Relaxed structures from a DFT study of an interstitial O2 molecule in amorphous InGaZnO4 of low density (5.24 g/cm³)

They can include metastable forms and reference structures, such as a clean host or a free molecule. Learned potentials proposed many of the starting structures, and made any amorphous part.

A periodic cell (Ga24In24O98Zn24, net moment 2 μB), relaxed in r2SCAN:
170
Lattice="13.4899 0 0 0 13.4899 0 0 0 13.4899" pbc="T T T"
In 4.902 2.818 0.084
Ga 0.122 4.146 0.051
O 11.627 8.276 0.056
O 10.098 11.217 0.322
O 5.601 0.751 0.483
Zn 8.217 12.149 0.546
O 9.394 2.679 0.61
O 7.19 10.516 0.646
In 7.574 1.688 0.831
O 2.991 2.151 0.798
Ga 7.618 7.38 0.877
O 7.916 5.572 0.977
O 0.565 9.133 1.339
In 3.819 0.187 1.516
O 2.598 6.591 1.494
O 8.787 0.154 1.552
O 10.775 4.833 1.584
Zn 0.747 6.118 1.642
O 6.227 3.095 1.731
Ga 12.408 8.433 1.733
Zn 10.743 0.432 1.811
O 0.65 4.085 1.798
O 3.269 10.43 1.779
Zn 2.388 8.658 1.909
Ga 10.047 3.256 2.239
Ga 10.407 10.97 2.181
Ga 7.334 10.041 2.373
O 7.613 8.15 2.545
O 11.334 2.066 2.708
In 1.845 2.682 2.707
O 5.54 6.256 2.701
O 12.795 6.878 2.654
O 11.165 9.366 2.687
In 7.025 4.7 2.762
O 11.353 12.354 2.86
O 2.458 0.703 2.996
Ga 11.385 5.757 3.036
O 8.876 10.568 3.128
In 3.554 5.825 3.247
O 5.741 9.862 3.241
O 8.629 3.391 3.327
Ga 4.162 10.865 3.323
O 4.569 12.681 3.292
Ga 5.588 7.978 3.421
O 3.616 8.001 3.462
O 3.363 3.784 3.576
Zn 9.561 8.61 3.637
O 10.3 6.824 4.139
Ga 12.218 2.68 4.223
O 0.509 2.212 4.252
O 11.909 4.516 4.324
Ga 3.575 0.355 4.418
Zn 11.937 11.847 4.563
O 7.348 5.305 4.755
O 3.308 10.456 4.871
Zn 8.64 3.701 5.175
O 8.913 13.049 5.218
O 4.398 1.743 5.271
O 5.68 7.959 5.298
Zn 3.392 8.585 5.318
O 3.779 5.597 5.371
O 11.78 1.463 5.545
Ga 3.872 3.552 5.463
Zn 8.793 6.488 5.489
O 8.716 8.767 5.515
O 0.09 12.224 5.525
In 0.378 0.77 5.773
O 8.184 12.277 5.788
O 11.393 10.62 5.943
Zn 2.075 11.513 5.887
In 11.669 5.965 6.028
O 2.704 13.342 5.973
In 5.731 5.891 6.117
O 9.85 4.948 6.197
Ga 7.062 8.595 6.377
O 5.493 3.868 6.492
O 2.406 3.659 6.614
Ga 10.222 9.355 6.556
O 8.739 2.582 6.721
Zn 2.031 5.665 6.665
O 2.525 7.681 6.695
Zn 10.403 1.414 6.843
O 0.031 5.808 6.797
Zn 4.249 0.81 7.032
O 7.442 6.838 7.027
O 10.97 7.747 7.02
Zn 13.049 10.961 7.079
O 1.422 10.45 7.32
O 6.13 0.718 7.585
In 6.799 2.736 7.63
O 0.558 1.476 7.65
O 6.426 9.564 7.752
Ga 9.759 4.111 7.864
Ga 1.759 8.783 7.926
O 10.222 0.05 8.15
Ga 1.959 2.621 8.05
O 9.57 10.093 8.123
O 10.972 2.755 8.428
Zn 10.536 11.751 8.364
O 3.441 1.651 8.581
O 8.045 4.323 8.643
Zn 13.383 6.385 8.602
O 5.164 6.646 8.568
O 10.794 5.506 8.658
O 2.091 5.724 8.733
O 0.213 8.293 8.763
O 12.302 11.159 8.831
Zn 10.464 7.428 8.886
Zn 12.874 2.235 9.002
Zn 5.068 8.841 8.954
Ga 6.839 0.066 9.136
In 7.177 6.247 9.088
In 7.918 9.704 9.326
Ga 3.518 6.636 9.351
O 3.138 8.557 9.351
O 7.61 11.939 9.491
O 5.841 3.105 9.559
O 1.066 3.153 9.568
O 8.665 7.616 9.617
O 8.082 1.346 9.724
In 10.192 1.22 9.901
Ga 4.564 1.885 10.007
In 12.7 9.643 10.091
O 5.37 0.222 10.306
Zn 11.183 4.599 10.277
O 12.995 5.612 10.39
O 6.314 8.79 10.403
O 12.173 1.296 10.564
In 7.716 3.257 10.608
In 1.462 4.871 10.617
O 11.119 8.316 10.654
O 9.854 3.228 11.034
O 7.522 5.484 11.089
Ga 8.46 12.139 11.104
O 10.146 12.828 11.132
O 3.004 6.374 11.169
Zn 2.207 8.347 11.186
Zn 8.991 6.85 11.409
O 8.604 10.291 11.379
O 0.349 8.539 11.526
O 3.876 2.149 11.7
O 10.562 5.798 11.883
In 12.372 7.004 11.961
O 12.08 10.718 12.032
O 5.196 10.898 12.168
In 5.428 12.972 12.236
Ga 12.553 1.428 12.318
In 6.673 9.396 12.348
O 1.572 10.954 12.282
O 1.551 3.827 12.412
In 10.255 9.407 12.45
Zn 1.498 12.745 12.438
O 7.528 12.995 12.407
O 0.893 0.979 12.454
Ga 2.269 2.175 12.547
Ga 11.177 12.236 12.549
O 6.878 3.018 12.559
O 12.23 3.132 12.936
In 6.628 5.155 12.891
O 8.583 8.087 12.934
O 3.113 8.591 12.897
In 10.311 4.095 12.989
Zn 0.194 9.814 13.045
O 4.647 4.861 13.242
In 3.849 6.724 13.221
In 3.444 10.614 13.207
O 3.396 12.815 13.173
O 13.487 5.94 13.326
O 5.991 7.489 13.357
O 11.781 0.192 13.465

A periodic cell (Ga24In24O98Zn24, net moment 2 μB), relaxed in HSE06:
170
Lattice="13.4899 0 0 0 13.4899 0 0 0 13.4899" pbc="T T T"
Ga 0.123 4.131 0.041
In 4.913 2.832 0.069
O 11.628 8.276 0.054
O 10.114 11.218 0.335
O 5.61 0.768 0.473
Zn 8.234 12.16 0.546
O 9.375 2.704 0.603
O 7.229 10.513 0.66
In 7.572 1.703 0.848
O 3.011 2.168 0.79
Ga 7.614 7.392 0.862
O 7.899 5.585 0.964
O 0.561 9.137 1.339
In 3.841 0.214 1.514
O 8.789 0.176 1.549
O 2.611 6.581 1.498
O 10.77 4.829 1.594
Zn 0.759 6.096 1.624
O 6.227 3.103 1.724
Ga 12.415 8.422 1.728
Zn 10.756 0.416 1.828
O 0.667 4.063 1.778
O 3.267 10.429 1.791
Zn 2.387 8.659 1.909
Ga 10.043 3.251 2.23
Ga 10.417 10.954 2.187
Ga 7.349 10.034 2.381
O 7.619 8.148 2.533
O 12.808 6.866 2.636
O 11.321 2.065 2.713
In 1.85 2.685 2.718
In 7.046 4.701 2.735
O 5.553 6.247 2.724
O 11.176 9.354 2.684
O 11.358 12.332 2.875
O 2.5 0.733 2.995
Ga 11.407 5.747 3.034
O 8.891 10.551 3.135
In 3.571 5.824 3.243
O 5.742 9.86 3.218
O 8.624 3.376 3.314
Ga 4.172 10.872 3.321
O 4.576 12.688 3.276
Ga 5.591 7.983 3.414
O 3.625 7.989 3.459
O 3.336 3.801 3.592
Zn 9.578 8.597 3.641
O 0.498 2.181 4.237
Ga 12.217 2.677 4.217
O 10.343 6.817 4.15
O 11.928 4.511 4.323
Ga 3.607 0.366 4.418
Zn 11.97 11.804 4.566
O 7.399 5.313 4.713
O 3.319 10.45 4.861
O 8.273 13.089 5.111
Zn 8.655 3.698 5.161
O 4.406 1.757 5.28
O 5.713 7.955 5.28
Zn 3.383 8.58 5.307
O 3.816 5.602 5.359
O 7.447 12.284 5.405
O 11.77 1.475 5.547
Ga 3.881 3.562 5.469
Zn 8.825 6.491 5.503
O 8.732 8.735 5.533
O 0.107 12.232 5.536
In 0.339 0.77 5.771
O 11.422 10.585 5.95
Zn 2.114 11.514 5.908
In 5.783 5.87 6.012
In 11.679 5.962 6.019
O 2.772 13.321 5.97
O 9.872 4.939 6.199
Ga 7.07 8.576 6.387
O 5.526 3.879 6.472
O 2.43 3.683 6.628
Ga 10.236 9.341 6.568
O 8.729 2.586 6.714
Zn 2.038 5.681 6.688
O 2.52 7.692 6.699
O 0.024 5.817 6.8
Zn 10.388 1.414 6.852
Zn 4.263 0.787 7.039
O 7.414 6.806 7.021
O 10.966 7.727 7.026
Zn 13.079 10.947 7.094
O 1.452 10.453 7.333
O 6.143 0.728 7.609
O 0.581 1.475 7.629
In 6.797 2.739 7.625
O 6.444 9.544 7.757
Ga 9.76 4.101 7.864
Ga 1.78 8.789 7.948
Ga 1.974 2.623 8.043
O 9.566 10.095 8.115
O 10.237 0.047 8.157
O 10.971 2.748 8.428
Zn 10.551 11.744 8.362
O 3.451 1.657 8.581
O 8.046 4.303 8.644
Zn 13.397 6.41 8.603
O 10.761 5.497 8.674
O 5.181 6.688 8.71
O 2.103 5.745 8.759
O 0.218 8.315 8.762
O 12.31 11.14 8.839
Zn 10.436 7.413 8.889
Zn 12.888 2.214 8.992
Zn 5.09 8.828 8.989
In 7.184 6.213 9.077
Ga 6.849 0.074 9.158
In 7.925 9.721 9.329
Ga 3.517 6.649 9.412
O 3.132 8.563 9.378
O 1.063 3.173 9.536
O 7.628 11.951 9.496
O 5.863 3.079 9.557
O 8.632 7.613 9.61
O 8.101 1.333 9.762
In 10.204 1.219 9.901
Ga 4.571 1.879 10.008
In 12.686 9.627 10.096
O 5.374 0.218 10.324
Zn 11.174 4.612 10.287
O 12.995 5.627 10.389
O 6.328 8.906 10.433
O 12.177 1.302 10.566
In 7.726 3.244 10.612
In 1.445 4.871 10.609
O 11.113 8.307 10.66
O 9.856 3.227 11.039
O 7.531 5.473 11.083
Ga 8.477 12.143 11.107
O 2.971 6.373 11.207
Zn 2.201 8.361 11.219
O 10.152 12.847 11.154
Zn 8.988 6.851 11.406
O 8.641 10.303 11.381
O 0.333 8.54 11.529
O 3.88 2.17 11.693
O 10.563 5.792 11.899
In 12.367 7.001 11.968
O 12.072 10.714 12.032
O 5.199 10.913 12.24
In 5.436 12.97 12.248
Ga 12.57 1.414 12.316
O 1.591 10.953 12.297
O 0.912 0.981 12.437
O 1.533 3.814 12.386
In 6.69 9.429 12.37
Zn 1.537 12.75 12.433
O 7.525 12.972 12.405
Ga 2.281 2.182 12.549
In 10.262 9.408 12.454
O 6.879 3.03 12.556
Ga 11.182 12.232 12.556
O 12.232 3.111 12.945
In 6.637 5.157 12.873
O 8.591 8.092 12.93
O 3.123 8.593 12.922
In 10.329 4.082 12.984
Zn 0.194 9.823 13.042
O 4.669 4.877 13.238
In 3.857 6.729 13.227
In 3.443 10.616 13.234
O 3.41 12.822 13.196
O 13.468 5.92 13.323
O 5.995 7.508 13.351
O 11.81 0.177 13.465

A periodic cell (Ga24In24O98Zn24, charge -1, net moment 1 μB), relaxed in r2SCAN:
170
Lattice="13.4899 0 0 0 13.4899 0 0 0 13.4899" pbc="T T T"
O 11.642 8.258 0.046
In 5.066 2.85 0.072
Ga 0.054 4.128 0.051
O 10.187 11.194 0.304
O 5.679 0.805 0.506
Zn 8.286 12.125 0.499
O 7.469 10.303 0.605
O 9.247 2.684 0.667
O 3.103 2.223 0.824
Ga 7.654 7.499 0.896
O 7.921 5.663 0.966
O 0.563 9.117 1.338
O 9.113 0.086 1.459
In 7.605 1.517 1.486
O 2.577 6.592 1.516
In 3.897 0.256 1.553
O 10.761 4.802 1.589
Zn 0.74 6.091 1.642
Ga 12.407 8.419 1.73
Zn 11.002 0.387 1.777
O 0.605 4.064 1.794
O 3.216 10.419 1.821
O 6.222 3.052 1.867
Zn 2.372 8.646 1.946
O 6.806 12.294 2.139
Ga 10.094 3.195 2.219
Ga 10.423 10.969 2.18
Ga 7.291 10.308 2.423
O 12.793 6.861 2.65
O 7.58 8.221 2.584
O 11.444 2.065 2.671
In 1.85 2.71 2.694
In 7.104 4.718 2.696
O 11.156 9.34 2.668
O 5.579 6.238 2.752
O 11.5 12.28 2.829
O 2.414 0.736 2.955
Ga 11.373 5.752 3.02
O 7.018 13.287 2.997
In 3.588 5.836 3.244
O 5.705 9.885 3.232
O 8.927 10.562 3.174
O 8.634 3.213 3.305
Ga 5.67 8.004 3.373
Ga 4.116 10.851 3.359
O 4.414 12.674 3.357
O 3.652 7.997 3.451
O 3.338 3.81 3.598
Zn 9.492 8.609 3.579
O 10.293 6.827 4.103
Ga 12.265 2.688 4.222
O 0.552 2.234 4.298
O 11.923 4.517 4.314
Ga 3.453 0.37 4.433
Zn 12.013 11.734 4.529
O 7.462 5.277 4.687
O 3.298 10.414 4.922
Zn 8.675 3.662 5.141
O 4.327 1.733 5.279
O 5.703 7.949 5.264
Zn 3.461 8.53 5.324
O 3.81 5.607 5.378
O 11.784 1.468 5.529
Ga 3.872 3.557 5.462
Zn 8.854 6.493 5.484
O 8.723 8.735 5.514
O 0.104 12.197 5.546
In 0.369 0.75 5.786
O 11.454 10.543 5.917
Zn 2.078 11.488 5.918
In 5.808 5.846 5.97
In 11.702 5.932 6.022
O 2.632 13.347 6.004
O 9.879 4.917 6.181
O 5.553 3.839 6.407
Ga 7.068 8.573 6.363
Ga 10.24 9.325 6.524
O 8.751 2.552 6.696
O 2.449 3.688 6.661
Zn 2.067 5.678 6.696
O 2.534 7.679 6.706
Zn 10.422 1.41 6.843
O 0.055 5.782 6.81
Zn 4.234 0.806 7.036
O 7.436 6.797 6.981
O 10.968 7.705 6.993
Zn 13.059 10.933 7.097
O 1.436 10.457 7.38
O 6.109 0.694 7.592
O 0.549 1.503 7.645
In 6.815 2.704 7.607
O 6.432 9.542 7.732
Ga 9.766 4.098 7.856
Ga 1.77 8.775 7.944
Ga 1.965 2.621 8.063
O 9.579 10.099 8.067
O 10.244 0.051 8.152
O 10.975 2.746 8.417
Zn 10.535 11.748 8.353
O 3.424 1.618 8.6
O 8.046 4.305 8.61
Zn 13.401 6.369 8.614
O 5.171 6.688 8.638
O 10.792 5.484 8.667
O 0.202 8.283 8.745
O 2.095 5.739 8.767
O 12.29 11.139 8.833
Zn 10.481 7.408 8.865
Zn 12.872 2.262 8.996
In 7.189 6.237 9.036
Zn 5.082 8.82 8.954
Ga 6.835 0.065 9.151
In 7.939 9.706 9.292
Ga 3.526 6.639 9.395
O 3.134 8.559 9.375
O 5.825 3.099 9.499
O 8.668 7.63 9.547
O 7.648 11.947 9.454
O 1.067 3.168 9.569
O 8.073 1.366 9.698
In 10.187 1.228 9.908
Ga 4.567 1.883 10.011
In 12.692 9.616 10.09
O 5.385 0.227 10.345
Zn 11.176 4.589 10.298
O 12.996 5.599 10.395
O 6.321 8.88 10.4
O 12.187 1.311 10.551
In 7.678 3.283 10.596
In 1.464 4.869 10.645
O 11.121 8.267 10.645
O 9.829 3.21 11.011
O 7.538 5.549 11.019
Ga 8.507 12.11 11.069
O 10.178 12.842 11.133
O 3.007 6.364 11.206
Zn 2.22 8.362 11.205
Zn 9.037 6.854 11.348
O 8.675 10.27 11.315
O 0.359 8.526 11.525
O 3.92 2.218 11.701
O 10.558 5.744 11.897
In 12.362 6.981 11.964
O 12.101 10.687 11.991
Ga 12.619 1.436 12.29
In 6.705 9.42 12.34
O 5.225 10.921 12.298
In 5.474 12.995 12.294
O 1.514 3.827 12.437
O 1.575 10.993 12.352
O 7.552 12.895 12.378
O 0.965 1.036 12.462
O 6.853 3.254 12.5
In 10.257 9.396 12.47
Ga 11.228 12.22 12.526
Zn 1.534 12.789 12.515
Ga 2.348 2.232 12.605
In 6.617 5.335 12.833
O 12.166 3.104 12.945
O 8.627 8.039 12.885
O 3.126 8.611 12.904
In 10.185 4.034 12.985
Zn 0.201 9.808 13.044
O 3.436 12.851 13.229
O 13.476 5.925 13.329
In 3.828 6.737 13.253
In 3.444 10.636 13.268
O 11.947 0.133 13.426
O 4.679 4.914 13.381
O 6.01 7.521 13.351

A periodic cell (Ga24In24O98Zn24, charge -1, net moment 1 μB), relaxed in HSE06:
170
Lattice="13.4899 0 0 0 13.4899 0 0 0 13.4899" pbc="T T T"
Ga 0.054 4.115 0.033
O 11.636 8.258 0.04
In 5.068 2.855 0.058
O 10.191 11.191 0.318
O 5.678 0.807 0.507
Zn 8.288 12.147 0.503
O 7.468 10.323 0.622
O 9.223 2.721 0.657
O 3.111 2.235 0.807
Ga 7.639 7.502 0.882
O 7.892 5.671 0.95
O 0.55 9.121 1.336
O 9.113 0.125 1.438
In 3.893 0.276 1.539
In 7.607 1.528 1.496
O 2.583 6.586 1.518
O 10.749 4.804 1.602
Zn 0.744 6.072 1.619
Ga 12.405 8.407 1.722
Zn 11.007 0.375 1.789
O 6.227 3.056 1.847
O 0.619 4.046 1.768
O 3.208 10.413 1.822
Zn 2.363 8.644 1.942
Ga 10.084 3.195 2.207
Ga 10.426 10.951 2.184
O 6.857 12.317 2.207
Ga 7.299 10.299 2.433
O 12.8 6.85 2.631
O 7.573 8.219 2.57
O 11.423 2.067 2.677
In 1.848 2.718 2.701
In 7.114 4.714 2.669
O 11.156 9.323 2.661
O 5.588 6.225 2.782
O 11.489 12.263 2.843
O 2.439 0.767 2.947
Ga 11.389 5.742 3.023
O 7.022 13.304 3.042
In 3.596 5.839 3.239
O 5.7 9.885 3.212
O 8.934 10.543 3.18
O 8.624 3.198 3.29
Ga 4.116 10.853 3.349
O 4.398 12.676 3.326
O 3.66 7.987 3.446
Ga 5.67 8.007 3.367
O 3.31 3.828 3.606
Zn 9.5 8.595 3.588
O 10.329 6.819 4.121
Ga 12.257 2.681 4.22
O 0.538 2.209 4.281
O 11.937 4.512 4.317
Ga 3.471 0.378 4.421
Zn 12.023 11.717 4.541
O 7.5 5.278 4.646
O 3.302 10.411 4.908
Zn 8.678 3.652 5.128
O 5.724 7.947 5.25
O 4.323 1.742 5.281
Zn 3.458 8.528 5.315
O 3.836 5.611 5.364
O 11.78 1.47 5.532
Ga 3.874 3.567 5.462
Zn 8.873 6.487 5.496
O 8.729 8.707 5.532
O 0.108 12.207 5.553
In 0.351 0.749 5.779
In 5.843 5.827 5.874
O 11.464 10.523 5.928
Zn 2.099 11.489 5.924
In 11.7 5.932 6.013
O 2.662 13.338 5.986
O 9.891 4.903 6.181
O 5.574 3.845 6.379
Ga 7.069 8.55 6.375
Ga 10.244 9.315 6.535
O 8.733 2.549 6.687
O 2.464 3.705 6.668
Zn 2.063 5.69 6.71
O 2.53 7.691 6.708
Zn 10.404 1.403 6.844
O 0.04 5.798 6.808
Zn 4.236 0.788 7.034
O 7.402 6.763 6.973
O 10.959 7.691 6.998
Zn 13.078 10.924 7.109
O 1.456 10.461 7.385
O 6.115 0.697 7.603
O 0.567 1.499 7.624
In 6.803 2.704 7.593
O 6.444 9.52 7.739
Ga 9.758 4.086 7.854
Ga 1.784 8.783 7.957
Ga 1.971 2.623 8.053
O 9.572 10.096 8.066
O 10.253 0.047 8.161
O 10.967 2.739 8.412
Zn 10.543 11.741 8.351
O 3.426 1.621 8.595
O 8.038 4.286 8.607
Zn 13.41 6.397 8.61
O 10.748 5.478 8.678
O 0.206 8.307 8.746
O 2.1 5.756 8.782
O 5.185 6.72 8.774
O 12.292 11.123 8.84
Zn 10.445 7.398 8.867
Zn 12.878 2.235 8.981
In 7.192 6.208 9.026
Zn 5.096 8.82 8.995
Ga 6.84 0.071 9.162
In 7.939 9.723 9.298
Ga 3.516 6.652 9.441
O 3.124 8.565 9.395
O 5.837 3.07 9.487
O 1.056 3.187 9.536
O 8.631 7.631 9.543
O 7.662 11.959 9.455
O 8.083 1.352 9.729
In 10.19 1.229 9.906
Ga 4.568 1.872 10.006
In 12.672 9.606 10.096
Zn 11.16 4.604 10.301
O 5.384 0.219 10.353
O 12.989 5.616 10.388
O 6.325 8.998 10.428
O 12.181 1.318 10.551
In 7.679 3.27 10.591
In 1.44 4.869 10.63
O 11.111 8.261 10.648
O 9.823 3.209 11.01
O 7.541 5.542 11.014
Ga 8.513 12.118 11.071
O 2.966 6.362 11.232
Zn 2.203 8.375 11.227
O 10.173 12.863 11.158
O 8.703 10.284 11.318
Zn 9.024 6.859 11.352
O 0.336 8.528 11.525
O 3.918 2.222 11.69
O 10.553 5.741 11.909
In 12.351 6.98 11.967
O 12.085 10.687 11.991
Ga 12.626 1.422 12.286
In 5.471 12.993 12.3
O 0.974 1.035 12.439
O 1.496 3.815 12.404
In 6.709 9.452 12.365
O 5.217 10.933 12.358
O 1.585 10.989 12.352
O 7.535 12.874 12.374
O 6.827 3.266 12.472
In 10.257 9.401 12.474
Ga 11.22 12.218 12.535
Zn 1.559 12.79 12.495
Ga 2.351 2.236 12.594
In 6.612 5.336 12.812
O 12.166 3.085 12.948
O 8.626 8.053 12.888
O 3.129 8.608 12.916
In 10.201 4.02 12.972
Zn 0.192 9.817 13.039
In 3.821 6.736 13.25
O 3.437 12.855 13.236
O 13.456 5.907 13.318
O 6.008 7.531 13.337
In 3.433 10.634 13.282
O 11.966 0.12 13.425
O 4.687 4.925 13.37

A periodic cell (Ga24In24O98Zn24, charge -2), relaxed in r2SCAN:
170
Lattice="13.4899 0 0 0 13.4899 0 0 0 13.4899" pbc="T T T"
O 11.815 0.183 0.005
In 4.95 2.929 0.112
Ga 0.135 4.155 0.11
O 11.693 8.316 0.07
O 5.699 0.972 0.449
O 10.01 11.265 0.355
O 9.43 2.799 0.637
O 7.335 9.621 0.648
Zn 8.283 12.38 0.672
O 3.066 2.215 0.854
Ga 7.632 7.699 0.899
In 7.606 1.87 0.986
O 7.93 5.813 1.046
O 5.446 11.899 1.069
O 0.535 9.139 1.435
O 2.582 6.591 1.546
In 4.119 0.122 1.632
O 8.932 0.389 1.633
O 10.869 4.873 1.618
Zn 0.736 6.124 1.708
O 6.249 3.251 1.822
Ga 12.376 8.438 1.791
O 6.7 12.072 1.826
Zn 10.864 0.46 1.867
O 0.665 4.079 1.855
O 3.115 10.458 1.926
Zn 2.348 8.659 2.043
Ga 10.338 10.952 2.216
Ga 10.13 3.298 2.264
Ga 7.16 10.297 2.344
O 11.421 2.112 2.74
In 1.919 2.662 2.696
O 12.802 6.904 2.731
O 11.058 9.323 2.689
In 7.116 4.881 2.771
O 5.487 6.258 2.752
O 7.564 8.072 2.774
O 11.361 12.31 2.867
O 2.586 0.709 2.967
Ga 11.383 5.793 3.107
O 8.79 10.583 3.109
O 8.703 3.497 3.34
In 3.535 5.842 3.324
O 5.662 9.837 3.286
Ga 4.13 10.883 3.403
O 3.583 7.982 3.537
Ga 5.677 7.971 3.459
Zn 9.364 8.587 3.599
O 4.576 12.671 3.577
O 3.339 3.807 3.67
O 10.289 6.841 4.194
O 0.573 2.181 4.266
Ga 12.3 2.72 4.259
O 11.96 4.546 4.382
Ga 3.527 0.376 4.509
Zn 11.976 11.811 4.558
O 7.349 5.322 4.822
O 3.288 10.447 4.969
Zn 8.631 3.717 5.2
O 4.373 1.753 5.365
O 5.652 7.959 5.356
Zn 3.442 8.573 5.378
Ga 3.868 3.564 5.535
O 3.765 5.603 5.469
Zn 8.8 6.503 5.53
O 11.823 1.519 5.59
O 8.714 8.794 5.557
O 0.083 12.233 5.558
In 0.41 0.78 5.831
Zn 2.07 11.53 5.937
O 11.426 10.613 5.952
In 11.685 5.969 6.094
O 2.609 13.399 6.051
O 9.86 4.956 6.232
In 5.727 5.897 6.191
Ga 7.056 8.612 6.389
O 5.506 3.867 6.55
Ga 10.237 9.363 6.552
O 8.746 2.585 6.74
O 2.411 3.649 6.701
Zn 2.059 5.678 6.719
O 0.066 5.837 6.833
O 2.544 7.717 6.777
Zn 10.441 1.463 6.886
O 11.007 7.773 7.036
Zn 4.257 0.848 7.112
O 7.444 6.871 7.068
Zn 13.042 10.987 7.125
O 1.42 10.515 7.413
O 6.127 0.722 7.681
O 0.554 1.474 7.721
In 6.822 2.74 7.694
O 6.43 9.617 7.748
Ga 9.761 4.14 7.904
Ga 1.767 8.835 7.977
Ga 1.968 2.605 8.131
O 9.584 10.135 8.106
O 10.256 0.088 8.185
Zn 10.532 11.783 8.402
O 10.981 2.781 8.47
O 5.14 6.643 8.546
Zn 13.46 6.412 8.644
O 3.441 1.627 8.678
O 8.051 4.356 8.666
O 10.865 5.514 8.653
O 2.106 5.743 8.782
O 0.219 8.334 8.8
Zn 10.552 7.441 8.905
Zn 5.058 8.876 8.903
O 12.298 11.189 8.879
Zn 12.876 2.247 9.058
In 7.161 6.314 9.134
Ga 6.839 0.081 9.244
In 7.956 9.679 9.308
Ga 3.519 6.687 9.39
O 3.159 8.611 9.395
O 7.63 11.943 9.511
O 5.858 3.102 9.607
O 1.059 3.178 9.62
O 8.738 7.618 9.571
O 8.088 1.384 9.776
In 10.186 1.242 9.957
Ga 4.591 1.879 10.095
In 12.718 9.682 10.15
Zn 11.263 4.593 10.271
O 6.347 8.643 10.305
O 13.062 5.641 10.42
O 5.414 0.237 10.456
O 12.176 1.297 10.612
In 7.723 3.314 10.671
In 1.514 4.881 10.679
O 11.173 8.32 10.664
O 9.884 3.25 11.047
O 7.541 5.513 11.078
Ga 8.478 12.059 11.134
O 3.007 6.435 11.206
O 10.139 12.821 11.16
Zn 9.076 6.798 11.347
Zn 2.274 8.441 11.272
O 8.589 10.217 11.35
O 0.399 8.594 11.568
O 3.873 2.278 11.724
O 10.671 5.784 11.84
In 12.433 7.035 11.985
O 5.098 10.823 12.02
O 12.046 10.716 12.091
In 6.538 9.323 12.239
Ga 12.592 1.433 12.36
In 5.469 12.893 12.398
O 0.924 1.011 12.521
O 1.556 3.84 12.467
In 10.219 9.37 12.494
O 1.598 10.98 12.466
O 7.552 12.844 12.461
Ga 2.316 2.197 12.643
O 6.961 3.184 12.638
Ga 11.155 12.238 12.596
Zn 1.556 12.778 12.595
O 8.757 7.905 12.867
O 12.253 3.132 12.981
In 10.36 4.152 12.998
In 6.686 5.333 12.951
O 3.157 8.641 12.985
Zn 0.202 9.824 13.133
O 4.68 4.92 13.209
O 3.429 12.892 13.242
In 3.849 6.753 13.288
O 5.982 7.429 13.256
O 13.486 5.95 13.385
In 3.515 10.665 13.386
